Relaxed surfaces of SbAl7Cu24 (Pm-3m)

Miller indices refer to the conventional cell with roughly a = 7.3 Å. A slab's termination, or an adsorbate's site, needn't be the most stable one. Unless it was free, the lattice is the bulk crystal's, which may come from another functional.

A (111) slab (21 Al, 72 Cu and 3 Sb atoms), relaxed in r2SCAN with the first 32 atoms held:
96
Lattice="10.3773 0 0 5.1887 8.987 0 0 0 24.9327" pbc="T T F"
Sb 0 0 11.383
Cu 2.662 0 11.383
Al 5.189 0 11.383
Cu 7.715 0 11.383
Cu 3.895 2.249 11.389
Cu 6.482 2.249 11.389
Cu 1.331 2.305 11.383
Cu 9.046 2.305 11.383
Al 2.594 4.494 11.383
Cu 5.189 4.489 11.389
Al 7.783 4.494 11.383
Cu 10.377 4.498 11.377
Cu 3.858 6.682 11.383
Cu 6.52 6.682 11.383
Cu 9.084 6.738 11.377
Cu 11.671 6.738 11.377
Cu 9.046 5.223 13.446
Cu 11.708 5.223 13.446
Cu 10.377 7.528 13.446
Cu 3.895 0.755 13.501
Cu 6.482 0.755 13.501
Cu 2.602 2.996 13.501
Al 5.189 2.996 13.501
Cu 7.776 2.996 13.501
Al 10.377 2.996 13.501
Cu 3.895 5.236 13.501
Cu 6.482 5.236 13.501
Al 7.783 7.489 13.501
Al 12.972 7.489 13.501
Cu 1.331 0.768 13.556
Cu 9.046 0.768 13.556
Cu 5.189 7.45 13.556
Sb 5.189 2.996 6.684
Al 10.377 3.002 7.078
Al 7.789 7.486 7.078
Al 12.966 7.486 7.078
Cu 1.289 0.744 7.219
Cu 3.877 0.698 7.207
Cu 6.5 0.698 7.207
Cu 9.089 0.744 7.219
Cu 2.543 3.009 7.207
Cu 7.834 3.009 7.207
Cu 9.088 5.247 7.221
Cu 11.666 5.247 7.221
Cu 3.854 5.28 7.207
Cu 6.523 5.28 7.207
Cu 5.189 7.499 7.219
Cu 10.377 7.48 7.221
Cu 10.377 1.556 9.241
Cu 6.536 8.209 9.241
Cu 14.218 8.209 9.241
Al 2.606 1.505 9.257
Cu 5.189 1.524 9.267
Al 7.771 1.505 9.257
Cu 3.914 3.732 9.267
Cu 6.464 3.732 9.267
Cu 9.075 3.751 9.286
Cu 11.679 3.751 9.286
Al 5.189 5.978 9.257
Cu 7.786 5.984 9.286
Al 10.377 5.991 9.274
Cu 12.968 5.984 9.286
Cu 9.088 8.239 9.286
Cu 11.666 8.239 9.286
Al 2.603 1.503 15.642
Cu 5.189 1.498 15.603
Al 7.774 1.503 15.642
Cu 10.377 1.493 15.606
Cu 3.891 3.745 15.603
Cu 6.486 3.745 15.603
Cu 9.04 3.692 15.603
Cu 11.715 3.692 15.603
Al 5.189 5.981 15.642
Cu 7.718 5.983 15.603
Cu 13.037 5.983 15.603
Cu 6.481 8.241 15.606
Cu 14.273 8.241 15.606
Cu 9.055 8.299 15.603
Cu 11.7 8.299 15.603
Sb 10.377 5.991 15.684
Cu 2.592 0.006 17.695
Cu 7.785 0.006 17.695
Cu 1.301 2.242 17.695
Cu 9.077 2.242 17.695
Cu 3.904 2.254 17.683
Cu 6.474 2.254 17.683
Cu 5.189 4.479 17.683
Cu 3.897 6.74 17.695
Cu 6.48 6.74 17.695
Al 0 0 17.795
Cu 10.377 4.412 17.803
Cu 9.009 6.781 17.803
Cu 11.745 6.781 17.803
Al 5.189 0.016 17.862
Al 2.609 4.485 17.862
Al 7.769 4.485 17.862

A (100) slab (14 Al, 48 Cu and 2 Sb atoms), relaxed in r2SCAN with the first 32 atoms held:
64
Lattice="7.3379 0 0 0 7.3379 0 0 0 27.116" pbc="T T F"
Al 0 0 10.809
Al 3.669 0 10.809
Cu 1.84 1.84 10.809
Cu 5.498 1.84 10.809
Al 0 3.669 10.809
Al 3.669 3.669 10.809
Cu 1.84 5.498 10.809
Cu 5.498 5.498 10.809
Cu 1.882 0 12.595
Cu 5.455 0 12.595
Cu 3.669 1.84 12.638
Cu 0 1.882 12.595
Cu 1.84 3.669 12.638
Cu 5.498 3.669 12.638
Cu 0 5.455 12.595
Cu 3.669 5.498 12.638
Sb 0 0 14.478
Al 3.669 0 14.478
Cu 1.882 1.882 14.478
Cu 5.455 1.882 14.478
Al 0 3.669 14.478
Al 3.669 3.669 14.478
Cu 1.882 5.455 14.478
Cu 5.455 5.455 14.478
Cu 3.669 1.84 16.318
Cu 1.84 3.669 16.318
Cu 5.498 3.669 16.318
Cu 3.669 5.498 16.318
Cu 1.882 0 16.36
Cu 5.455 0 16.36
Cu 0 1.882 16.36
Cu 0 5.455 16.36
Sb 0 0 6.647
Al 3.669 3.669 7.229
Al 3.669 0 7.264
Cu 1.88 1.88 7.29
Cu 5.457 1.88 7.29
Al 0 3.669 7.264
Cu 1.88 5.457 7.29
Cu 5.457 5.457 7.29
Cu 1.795 0 8.989
Cu 5.543 0 8.989
Cu 0 1.795 8.989
Cu 3.669 1.828 9.036
Cu 1.828 3.669 9.036
Cu 5.51 3.669 9.036
Cu 0 5.543 8.989
Cu 3.669 5.51 9.036
Al 3.669 0 18.146
Cu 1.837 1.837 18.109
Cu 5.5 1.837 18.109
Al 0 3.669 18.146
Al 3.669 3.669 18.121
Cu 1.837 5.5 18.109
Cu 5.5 5.5 18.109
Al 0 0 18.163
Cu 1.838 0 19.831
Cu 5.499 0 19.831
Cu 0 1.838 19.831
Cu 3.669 1.841 19.825
Cu 1.841 3.669 19.825
Cu 5.497 3.669 19.825
Cu 0 5.499 19.831
Cu 3.669 5.497 19.825

A (211) slab (28 Al, 96 Cu and 4 Sb atoms), relaxed in r2SCAN with the first 40 atoms held:
128
Lattice="10.3773 0 0 0 12.7096 0 0 0 26.2541" pbc="T T F"
Cu 1.293 2.118 11.638
Cu 9.084 2.118 11.638
Cu 1.331 8.473 11.573
Cu 3.895 8.467 11.629
Cu 6.482 8.467 11.629
Cu 9.046 8.473 11.573
Cu 3.858 2.174 11.651
Cu 6.52 2.174 11.651
Cu 0 10.647 12.341
Cu 0 4.23 12.385
Al 2.594 4.237 12.38
Cu 5.189 4.243 12.376
Al 7.783 4.237 12.38
Cu 5.189 10.536 12.419
Al 2.594 10.591 12.38
Al 7.783 10.591 12.38
Cu 1.293 0.006 13.131
Cu 9.084 0.006 13.131
Cu 1.331 6.299 13.11
Cu 9.046 6.299 13.11
Cu 3.895 6.355 13.123
Cu 6.482 6.355 13.123
Cu 3.858 0 13.188
Cu 6.52 0 13.188
Al 0 2.118 13.878
Cu 2.587 2.118 13.878
Al 5.189 2.118 13.878
Cu 7.79 2.118 13.878
Sb 0 8.473 13.878
Cu 2.662 8.473 13.878
Al 5.189 8.473 13.878
Cu 7.715 8.473 13.878
Cu 1.293 4.23 14.625
Cu 3.858 4.237 14.568
Cu 6.52 4.237 14.568
Cu 9.084 4.23 14.625
Cu 1.331 10.647 14.647
Cu 3.895 10.591 14.633
Cu 6.482 10.591 14.633
Cu 9.046 10.647 14.647
Cu 3.9 8.661 7.344
Cu 6.478 8.661 7.344
Cu 1.289 8.652 7.357
Cu 9.089 8.652 7.357
Sb 0 4.189 7.631
Al 0 10.723 7.842
Al 5.189 10.74 7.78
Al 5.189 4.463 8.011
Cu 2.589 10.689 7.961
Cu 7.788 10.689 7.961
Cu 2.65 4.437 8.082
Cu 7.728 4.437 8.082
Cu 3.846 0.053 8.54
Cu 6.531 0.053 8.54
Cu 1.277 6.432 8.607
Cu 9.101 6.432 8.607
Cu 3.887 6.485 8.6
Cu 6.491 6.485 8.6
Cu 1.294 0.017 8.683
Cu 9.083 0.017 8.683
Cu 5.189 2.214 9.197
Al 2.588 2.131 9.263
Al 7.789 2.131 9.263
Cu 0 2.116 9.363
Al 2.589 8.482 9.416
Al 7.788 8.482 9.416
Cu 0 8.495 9.456
Cu 5.189 8.502 9.458
Cu 3.872 10.564 10.137
Cu 6.505 10.564 10.137
Cu 1.272 4.214 10.153
Cu 3.884 4.21 10.177
Cu 6.493 4.21 10.177
Cu 9.105 4.214 10.153
Cu 1.29 10.602 10.164
Cu 9.087 10.602 10.164
Sb 5.189 0.059 10.829
Al 0 6.338 10.849
Al 5.189 6.34 10.834
Al 0 0.035 10.873
Cu 2.535 0.011 10.895
Cu 7.842 0.011 10.895
Cu 2.597 6.334 10.87
Cu 7.78 6.334 10.87
Cu 5.189 6.297 15.314
Cu 0 0.021 15.423
Cu 5.189 0.009 15.446
Cu 0 6.266 15.394
Al 2.606 6.298 15.371
Al 7.771 6.298 15.371
Al 2.597 0.015 15.46
Al 7.78 0.015 15.46
Cu 1.306 2.145 16.064
Cu 9.071 2.145 16.064
Cu 3.915 2.16 16.055
Cu 6.462 2.16 16.055
Cu 1.348 8.419 16.146
Cu 3.898 8.395 16.084
Cu 6.479 8.395 16.084
Cu 9.029 8.419 16.146
Al 0 10.514 16.835
Cu 2.596 10.499 16.792
Al 5.189 10.48 16.81
Cu 7.781 10.499 16.792
Cu 2.588 4.176 16.862
Cu 7.789 4.176 16.862
Al 0 4.172 17.001
Cu 3.864 6.299 17.542
Cu 6.514 6.299 17.542
Cu 1.293 6.264 17.556
Cu 9.084 6.264 17.556
Cu 3.86 12.441 17.694
Cu 6.517 12.441 17.694
Cu 1.281 12.496 17.712
Cu 9.096 12.496 17.712
Sb 5.189 4.101 17.82
Cu 0 1.842 18.112
Cu 5.189 1.639 18.209
Al 2.601 1.812 18.188
Al 7.776 1.812 18.188
Cu 0 8.292 18.279
Cu 5.189 8.283 18.274
Al 2.593 8.25 18.43
Al 7.784 8.25 18.43
Cu 1.306 10.31 18.908
Cu 3.894 10.286 18.911
Cu 6.484 10.286 18.911
Cu 9.071 10.31 18.908

A (110) slab (14 Al, 48 Cu and 2 Sb atoms), relaxed in r2SCAN with the first 24 atoms held:
64
Lattice="7.3379 0 0 0 10.3773 0 0 0 24.6573" pbc="T T F"
Cu 1.84 1.293 11.035
Cu 5.498 1.293 11.035
Cu 1.882 3.858 10.998
Cu 5.455 3.858 10.998
Cu 1.882 6.52 10.998
Cu 5.455 6.52 10.998
Cu 1.84 9.084 11.035
Cu 5.498 9.084 11.035
Al 0 0 12.329
Al 3.669 0 12.329
Cu 0 2.527 12.329
Cu 3.669 2.587 12.329
Sb 0 5.189 12.329
Al 3.669 5.189 12.329
Cu 3.669 7.79 12.329
Cu 0 7.851 12.329
Cu 1.84 1.293 13.622
Cu 5.498 1.293 13.622
Cu 1.84 9.084 13.622
Cu 5.498 9.084 13.622
Cu 1.882 3.858 13.66
Cu 5.455 3.858 13.66
Cu 1.882 6.52 13.66
Cu 5.455 6.52 13.66
Sb 0 0 6.962
Cu 0 2.655 7.293
Al 0 5.189 7.266
Cu 0 7.722 7.293
Cu 1.824 1.279 8.488
Cu 5.514 1.279 8.488
Cu 1.83 3.906 8.478
Cu 5.508 3.906 8.478
Cu 1.83 6.471 8.478
Cu 5.508 6.471 8.478
Cu 1.824 9.099 8.488
Cu 5.514 9.099 8.488
Al 3.669 2.567 9.613
Al 3.669 7.81 9.613
Cu 3.669 0 9.706
Al 0 2.586 9.728
Cu 3.669 5.189 9.673
Al 0 7.792 9.728
Cu 0 0 9.801
Cu 0 5.189 9.768
Cu 3.669 0 14.808
Cu 3.669 5.189 14.827
Al 3.669 2.578 14.92
Al 3.669 7.799 14.92
Cu 0 0 14.976
Al 0 2.577 15.056
Cu 0 5.189 15.078
Al 0 7.8 15.056
Cu 1.848 1.278 16.174
Cu 5.49 1.278 16.174
Cu 1.848 3.897 16.192
Cu 5.489 3.897 16.192
Cu 1.848 6.481 16.192
Cu 5.489 6.481 16.192
Cu 1.848 9.1 16.174
Cu 5.49 9.1 16.174
Cu 3.669 2.585 17.332
Cu 3.669 7.793 17.332
Al 3.669 0 17.361
Al 3.669 5.189 17.365
